Relaxed structures: P63mc GaN(0001)B on P63/mmc BN(0001)

4 cells of GaN(0001)B on 7 of BN(0001), with [11-20] along [5-4-10]; the film is strained by +4.0% and +4.0% in the plane and −1.9% along its normal. The learned potential PET-MAD placed the film on the substrate, for up to three pairs of terminations. DFT then relaxed up to 6 Å on each side of the interface, with the rest of the substrate held and the rest of the film rigid, and the same atoms of each slab alone.

The interface (42 B, 36 Ga and 78 N atoms), relaxed in r2SCAN+rVV10:
156
Lattice="-1.2511 6.5011 0 -5.0046 -4.3341 0 0 0 56" pbc="T T F"
B -4.988 -2.889 7.122
N -4.988 -1.444 7.122
N -2.486 -1.444 7.122
B -3.737 -0.722 7.122
B -1.234 -0.722 7.122
N -3.737 0.723 7.122
N -1.235 0.723 7.122
B -4.988 1.445 7.122
B -2.486 1.445 7.122
N -4.988 2.89 7.122
N -2.486 2.89 7.122
B -3.737 3.612 7.122
B -1.234 3.612 7.122
N -1.235 5.057 7.122
N -5.014 -2.898 10.445
B -5.014 -1.454 10.445
B -2.512 -1.454 10.445
N -3.763 -0.732 10.445
N -1.261 -0.731 10.445
B -3.763 0.713 10.445
B -1.261 0.713 10.445
N -5.014 1.436 10.445
N -2.512 1.436 10.445
B -5.014 2.88 10.445
B -2.512 2.88 10.445
N -3.763 3.603 10.445
N -1.261 3.603 10.445
B -1.261 5.047 10.445
B -5.005 -2.889 13.813
N -5.005 -1.445 13.813
N -2.502 -1.445 13.813
B -3.753 -0.722 13.813
B -1.251 -0.722 13.813
N -3.753 0.722 13.813
N -1.251 0.722 13.813
B -5.005 1.445 13.813
B -2.502 1.445 13.813
N -5.005 2.889 13.813
N -2.502 2.889 13.813
B -3.753 3.612 13.813
B -1.251 3.612 13.813
N -1.251 5.056 13.813
N -5.005 -2.889 17.049
B -5.005 -1.445 17.049
B -2.502 -1.445 17.049
N -3.753 -0.722 17.049
N -1.251 -0.722 17.049
B -3.753 0.722 17.049
B -1.251 0.722 17.049
N -5.005 1.445 17.049
N -2.502 1.445 17.049
B -5.005 2.889 17.049
B -2.502 2.889 17.049
N -3.753 3.612 17.049
N -1.251 3.612 17.049
B -1.251 5.056 17.049
B -5.014 -2.899 20.392
N -5.013 -1.455 20.39
N -2.511 -1.455 20.392
B -3.763 -0.732 20.392
B -1.26 -0.732 20.392
N -3.763 0.712 20.391
N -1.26 0.713 20.391
B -5.014 1.435 20.392
B -2.511 1.435 20.392
N -5.014 2.88 20.393
N -2.511 2.88 20.391
B -3.762 3.602 20.391
B -1.26 3.602 20.392
N -1.26 5.047 20.39
N -5.045 -2.914 23.731
B -5.048 -1.468 23.721
B -2.543 -1.467 23.723
N -3.795 -0.748 23.727
N -1.294 -0.747 23.687
B -3.793 0.698 23.737
B -1.292 0.696 23.712
N -5.046 1.419 23.725
N -2.541 1.42 23.72
B -5.048 2.861 23.743
B -2.538 2.863 23.726
N -1.293 3.589 23.687
B -1.293 5.032 23.702
N -3.793 3.586 23.776
N -3.579 0.662 26.872
N -1.038 2.86 26.88
N -1.654 6.062 26.88
Ga -5.426 0.306 27.321
Ga -5.074 -2.998 27.354
Ga -2.208 -0.513 27.356
Ga -2.744 2.264 27.353
N -4.777 -2.939 29.293
N -2.308 -0.799 29.294
N -5.427 0.307 29.336
N -2.941 2.493 29.293
Ga -3.582 0.663 29.861
Ga -1.038 2.865 29.859
Ga -4.176 3.919 29.87
Ga -1.653 6.063 29.859
N -3.551 0.669 31.824
N -1.049 2.836 31.824
N -4.176 3.919 31.824
N -1.674 6.087 31.824
Ga -4.802 -2.942 32.406
Ga -2.3 -0.775 32.406
Ga -5.428 0.308 32.406
Ga -2.926 2.475 32.406
N -4.802 -2.943 34.367
N -2.3 -0.776 34.367
N -5.428 0.308 34.367
N -2.925 2.475 34.367
Ga -3.551 0.669 34.95
Ga -1.049 2.836 34.95
Ga -4.176 3.92 34.95
Ga -1.674 6.087 34.95
N -3.551 0.669 36.909
N -1.049 2.836 36.909
N -4.176 3.919 36.909
N -1.674 6.087 36.909
Ga -4.802 -2.942 37.491
Ga -2.3 -0.775 37.491
Ga -5.428 0.308 37.491
Ga -2.926 2.475 37.491
N -4.802 -2.943 39.452
N -2.3 -0.776 39.452
N -5.428 0.308 39.452
N -2.925 2.475 39.452
Ga -3.551 0.669 40.034
Ga -1.049 2.836 40.034
Ga -4.176 3.92 40.034
Ga -1.674 6.087 40.034
N -3.551 0.669 41.994
N -1.049 2.836 41.994
N -4.176 3.919 41.994
N -1.674 6.087 41.994
Ga -4.802 -2.942 42.576
Ga -2.3 -0.775 42.576
Ga -5.428 0.308 42.576
Ga -2.926 2.475 42.576
N -4.808 -2.969 44.545
N -2.274 -0.773 44.546
N -5.443 0.326 44.545
N -2.924 2.475 44.511
Ga -3.556 0.649 45.051
Ga -1.026 2.839 45.051
Ga -4.189 3.936 45.053
Ga -1.674 6.087 45.297
N -3.528 0.724 46.988
N -1.103 2.822 46.989
N -4.134 3.874 46.989
Ga -2.922 2.473 47.206
N -1.669 6.083 47.382
Ga -4.72 -2.721 47.792
Ga -2.525 -0.82 47.789
Ga -5.271 0.131 47.786
N -4.172 -1.136 48.837

The strained slab of P63mc GaN(0001)B alone (36 Ga and 36 N atoms), relaxed in r2SCAN+rVV10:
72
Lattice="-1.2511 6.5011 0 -5.0046 -4.3341 0 0 0 35.84" pbc="T T F"
N -3.581 0.669 6.96
N -1.042 2.867 6.96
N -1.659 6.071 6.96
Ga -5.083 -2.991 7.444
Ga -2.21 -0.503 7.444
Ga -5.431 0.313 7.403
Ga -2.743 2.266 7.444
N -4.783 -2.934 9.382
N -2.311 -0.793 9.382
N -5.431 0.312 9.423
N -2.944 2.497 9.382
Ga -3.586 0.668 9.948
Ga -1.041 2.872 9.948
Ga -1.656 6.067 9.948
Ga -4.18 3.924 9.957
N -3.554 0.673 11.912
N -1.052 2.84 11.912
N -4.179 3.924 11.912
N -1.677 6.091 11.912
Ga -4.805 -2.938 12.494
Ga -2.303 -0.771 12.494
Ga -5.431 0.312 12.494
Ga -2.929 2.479 12.494
N -4.805 -2.938 14.455
N -2.303 -0.771 14.455
N -5.431 0.312 14.455
N -2.928 2.479 14.455
Ga -3.554 0.674 15.037
Ga -1.052 2.841 15.037
Ga -4.179 3.924 15.037
Ga -1.677 6.091 15.037
N -3.554 0.673 16.997
N -1.052 2.84 16.997
N -4.179 3.924 16.997
N -1.677 6.091 16.997
Ga -4.805 -2.938 17.579
Ga -2.303 -0.771 17.579
Ga -5.431 0.312 17.579
Ga -2.929 2.479 17.579
N -4.805 -2.938 19.54
N -2.303 -0.771 19.54
N -5.431 0.312 19.54
N -2.928 2.479 19.54
Ga -3.554 0.674 20.122
Ga -1.052 2.841 20.122
Ga -4.179 3.924 20.122
Ga -1.677 6.091 20.122
N -3.554 0.673 22.082
N -1.052 2.84 22.082
N -4.179 3.924 22.082
N -1.677 6.091 22.082
Ga -4.805 -2.938 22.664
Ga -2.303 -0.771 22.664
Ga -5.431 0.312 22.664
Ga -2.929 2.479 22.664
N -4.811 -2.964 24.633
N -2.277 -0.769 24.634
N -5.446 0.33 24.633
N -2.927 2.479 24.599
Ga -3.559 0.653 25.139
Ga -1.028 2.844 25.139
Ga -4.192 3.94 25.14
Ga -1.677 6.091 25.385
N -3.531 0.728 27.076
N -1.105 2.826 27.077
N -4.137 3.878 27.077
Ga -2.925 2.477 27.294
N -1.672 6.087 27.47
Ga -4.723 -2.717 27.88
Ga -2.528 -0.816 27.877
Ga -5.274 0.135 27.874
N -4.175 -1.131 28.925

The interface (42 B, 36 Ga and 78 N atoms), relaxed in r2SCAN+rVV10:
156
Lattice="-1.2511 6.5011 0 -5.0046 -4.3341 0 0 0 53.76" pbc="T T F"
B -4.988 -2.889 6.614
N -4.988 -1.444 6.614
N -2.486 -1.444 6.614
B -3.737 -0.722 6.614
B -1.234 -0.722 6.614
N -3.737 0.723 6.614
N -1.235 0.723 6.614
B -4.988 1.445 6.614
B -2.486 1.445 6.614
N -4.988 2.89 6.614
N -2.486 2.89 6.614
B -3.737 3.612 6.614
B -1.234 3.612 6.614
N -1.235 5.057 6.614
N -5.014 -2.898 9.937
B -5.014 -1.454 9.937
B -2.512 -1.454 9.937
N -3.763 -0.732 9.937
N -1.261 -0.731 9.937
B -3.763 0.713 9.937
B -1.261 0.713 9.937
N -5.014 1.436 9.937
N -2.512 1.436 9.937
B -5.014 2.88 9.937
B -2.512 2.88 9.937
N -3.763 3.603 9.937
N -1.261 3.603 9.937
B -1.261 5.047 9.937
B -5.005 -2.889 13.306
N -5.005 -1.445 13.306
N -2.502 -1.445 13.306
B -3.753 -0.722 13.306
B -1.251 -0.722 13.306
N -3.753 0.722 13.306
N -1.251 0.722 13.306
B -5.005 1.445 13.306
B -2.502 1.445 13.306
N -5.005 2.889 13.306
N -2.502 2.889 13.306
B -3.753 3.612 13.306
B -1.251 3.612 13.306
N -1.251 5.056 13.306
N -5.005 -2.889 16.542
B -5.005 -1.445 16.542
B -2.502 -1.445 16.542
N -3.753 -0.722 16.542
N -1.251 -0.722 16.542
B -3.753 0.722 16.542
B -1.251 0.722 16.542
N -5.005 1.445 16.542
N -2.502 1.445 16.542
B -5.005 2.889 16.542
B -2.502 2.889 16.542
N -3.753 3.612 16.542
N -1.251 3.612 16.542
B -1.251 5.056 16.542
B -4.996 -2.85 19.863
N -4.997 -1.405 19.861
N -2.494 -1.405 19.861
B -3.745 -0.683 19.863
B -1.243 -0.683 19.863
N -3.745 0.762 19.864
N -1.243 0.762 19.864
B -4.997 1.485 19.863
B -2.494 1.484 19.862
N -4.997 2.929 19.861
N -2.494 2.929 19.866
B -3.746 3.651 19.863
B -1.243 3.651 19.864
N -1.243 5.096 19.861
N -1.247 -0.642 23.14
N -5.002 1.528 23.139
N -1.244 3.694 23.137
B -1.246 5.138 23.139
N -5 -2.809 23.174
B -4.999 -1.364 23.184
B -2.499 -1.362 23.186
N -3.75 -0.64 23.174
B -3.771 0.794 23.203
B -1.226 0.79 23.203
B -4.999 2.972 23.185
B -2.495 2.997 23.201
N -3.747 3.694 23.173
N -2.498 1.527 23.328
Ga -2.494 1.544 25.639
N -1.335 0.21 26.518
N -4.228 1.209 26.517
N -1.917 3.214 26.518
N -3.744 -2.067 26.62
Ga -1.242 5.156 26.91
Ga -3.162 -0.385 27.243
Ga -0.488 1.93 27.243
Ga -3.831 3.088 27.243
N -1.243 5.156 28.953
N -3.12 -0.265 29.17
N -0.613 1.907 29.17
N -3.748 2.992 29.17
Ga -3.745 -2.067 29.736
Ga -1.235 0.092 29.687
Ga -4.382 1.181 29.687
Ga -1.865 3.361 29.687
N -3.745 -2.067 31.653
N -1.243 0.1 31.653
N -4.37 1.183 31.653
N -1.868 3.35 31.653
Ga -3.119 -0.261 32.235
Ga -0.617 1.906 32.235
Ga -3.745 2.989 32.235
Ga -1.242 5.156 32.235
N -3.119 -0.262 34.194
N -0.617 1.906 34.194
N -3.745 2.989 34.194
N -1.243 5.156 34.194
Ga -3.745 -2.067 34.777
Ga -1.242 0.1 34.777
Ga -4.37 1.184 34.777
Ga -1.868 3.351 34.777
N -3.745 -2.067 36.738
N -1.243 0.1 36.738
N -4.37 1.183 36.738
N -1.868 3.35 36.738
Ga -3.119 -0.261 37.32
Ga -0.617 1.906 37.32
Ga -3.745 2.989 37.32
Ga -1.242 5.156 37.32
N -3.119 -0.262 39.279
N -0.617 1.906 39.279
N -3.745 2.989 39.279
N -1.243 5.156 39.279
Ga -3.745 -2.067 39.862
Ga -1.242 0.1 39.862
Ga -4.37 1.184 39.862
Ga -1.868 3.351 39.862
N -3.745 -2.067 41.822
N -1.243 0.1 41.822
N -4.37 1.183 41.822
N -1.868 3.35 41.822
Ga -3.119 -0.261 42.405
Ga -0.617 1.906 42.405
Ga -3.745 2.989 42.405
Ga -1.242 5.156 42.405
N -3.12 -0.264 44.341
N -0.622 1.909 44.367
N -3.736 2.988 44.366
N -1.247 5.146 44.365
Ga -1.867 3.349 44.856
Ga -3.728 -2.025 44.98
Ga -1.287 0.089 44.978
Ga -4.34 1.146 44.978
N -3.765 -2.131 46.905
N -1.183 0.108 46.904
N -4.412 1.23 46.902
N -1.867 3.349 46.923
Ga -0.576 1.855 47.138
Ga -3.802 2.975 47.137
Ga -1.221 5.214 47.137

The strained slab of P63mc GaN(0001)B alone (36 Ga and 36 N atoms), relaxed in r2SCAN+rVV10:
72
Lattice="-1.2511 6.5011 0 -5.0046 -4.3341 0 0 0 34.56" pbc="T T F"
Ga -2.493 1.551 6.497
N -1.336 0.215 7.422
N -4.229 1.217 7.422
N -1.915 3.221 7.422
N -3.745 -2.061 7.564
Ga -1.242 5.162 7.779
Ga -3.161 -0.376 8.131
Ga -0.491 1.936 8.132
Ga -3.828 3.092 8.131
N -1.242 5.163 9.841
N -3.118 -0.253 10.065
N -0.619 1.911 10.065
N -3.743 2.994 10.065
Ga -3.744 -2.061 10.613
Ga -1.235 0.098 10.573
Ga -4.38 1.187 10.572
Ga -1.864 3.367 10.572
N -3.745 -2.061 12.54
N -1.242 0.106 12.54
N -4.37 1.19 12.54
N -1.868 3.357 12.54
Ga -3.119 -0.255 13.122
Ga -0.617 1.912 13.122
Ga -3.744 2.996 13.122
Ga -1.242 5.163 13.122
N -3.119 -0.255 15.082
N -0.617 1.912 15.082
N -3.745 2.996 15.082
N -1.242 5.163 15.082
Ga -3.744 -2.06 15.664
Ga -1.242 0.107 15.664
Ga -4.37 1.19 15.664
Ga -1.868 3.357 15.664
N -3.745 -2.061 17.625
N -1.242 0.106 17.625
N -4.37 1.19 17.625
N -1.868 3.357 17.625
Ga -3.119 -0.255 18.207
Ga -0.617 1.912 18.207
Ga -3.744 2.996 18.207
Ga -1.242 5.163 18.207
N -3.119 -0.255 20.166
N -0.617 1.912 20.166
N -3.745 2.996 20.166
N -1.242 5.163 20.166
Ga -3.744 -2.06 20.749
Ga -1.242 0.107 20.749
Ga -4.37 1.19 20.749
Ga -1.868 3.357 20.749
N -3.745 -2.061 22.71
N -1.242 0.106 22.71
N -4.37 1.19 22.71
N -1.868 3.357 22.71
Ga -3.119 -0.255 23.292
Ga -0.617 1.912 23.292
Ga -3.744 2.996 23.292
Ga -1.242 5.163 23.292
N -3.119 -0.257 25.228
N -0.621 1.916 25.254
N -3.736 2.995 25.253
N -1.247 5.152 25.253
Ga -1.866 3.356 25.743
Ga -3.728 -2.018 25.867
Ga -1.287 0.096 25.866
Ga -4.339 1.153 25.866
N -3.765 -2.124 27.792
N -1.183 0.114 27.792
N -4.412 1.237 27.789
N -1.866 3.356 27.81
Ga -0.576 1.862 28.025
Ga -3.802 2.981 28.024
Ga -1.221 5.221 28.024
